Relaxed crystal structures

Tl10SeI8 (P1), relaxed in PBE:
{"group": "P1", "cell": {"a": 11.161, "b": 11.217, "c": 8.729, "alpha": 74.82, "beta": 58.17, "gamma": 90.32}, "sites": [["Se", "1a", 0, 0, 0], ["I", "1a", 0.4036, 0.1975, -0.0061], ["I", "1a", 0.805, 0.4027, -0.0105], ["I", "1a", 0.2002, 0.5998, -0.0027], ["I", "1a", 0.5984, 0.7968, 1.005], ["I", "1a", 0.4983, 0.9907, 0.5107], ["I", "1a", 0.9028, 0.1991, 0.5014], ["I", "1a", 0.2998, 0.3922, 0.4952], ["I", "1a", 0.7067, 0.6047, 0.4803], ["Tl", "1a", 0.2749, 0.9126, 0.992], ["Tl", "1a", 0.7233, 0.0892, 0.0015], ["Tl", "1a", 0.0939, 0.2705, -0.0008], ["Tl", "1a", 0.504, 0.4976, -0.0061], ["Tl", "1a", 0.9091, 0.7337, -0.0019], ["Tl", "1a", 0.8155, 0.9163, 0.4393], ["Tl", "1a", 0.1802, 0.0944, 0.559], ["Tl", "1a", 0.6027, 0.296, 0.4989], ["Tl", "1a", 0.9995, 0.4823, 0.4941], ["Tl", "1a", 0.414, 0.6891, 0.4944]]}

Tl11InI8 (P4), relaxed in PBE:
{"group": "P4", "cell": {"a": 9.481, "c": 9.718}, "sites": [["Tl", "4d", 0.0804, 0.2793, 0], ["Tl", "4d", 0.5816, 0.2098, 0.4991], ["I", "4d", 0.3218, 0.1766, 0.2511], ["I", "4d", 0.3183, 0.175, 0.7458], ["In", "1a", 0, 0, 0.2769], ["Tl", "1a", 0, 0, 0.6549], ["Tl", "1b", 0.5, 0.5, 0.2124], ["Tl", "1b", 0.5, 0.5, 0.7775]]}

Tl10SeI8 (P31m), relaxed in PBE:
{"group": "P31m", "cell": {"a": 8.957, "c": 12.175}, "sites": [["Tl", "1a", 0, 0, 0], ["Tl", "1a", 0, 0, 0.2829], ["Tl", "2b", "1/3", "2/3", 0.0235], ["Tl", "3c", 0.2838, 0, 0.6805], ["Tl", "3c", 0.6458, 0, 0.3915], ["Se", "1a", 0, 0, 0.533], ["I", "2b", "1/3", "2/3", 0.5386], ["I", "3c", 0.3634, 0, 0.201], ["I", "3c", 0.6737, 0, 0.863]]}

Tl8TeSe3 (R-3m), relaxed in PBE:
{"group": "R-3m", "cell": {"a": 8.628, "c": 22.555}, "sites": [["Te", "3a", 0, 0, 0], ["Se", "9d", 0.5, 0, 0.5], ["Tl", "6c", 0, 0, 0.2453], ["Tl", "18h", 0.1704, 0.8296, 0.0897]]}

Tl8TeSe3 (P-4), relaxed in PBE:
{"group": "P-4", "cell": {"a": 6.839, "c": 8.912}, "sites": [["Te", "1a", 0, 0, 0], ["Se", "1d", 0.5, 0.5, 0.5], ["Se", "2g", 0, 0.5, 0.275], ["Tl", "4h", 0.3159, 0.281, 0.1362], ["Tl", "4h", 0.8236, 0.7396, 0.6247]]}
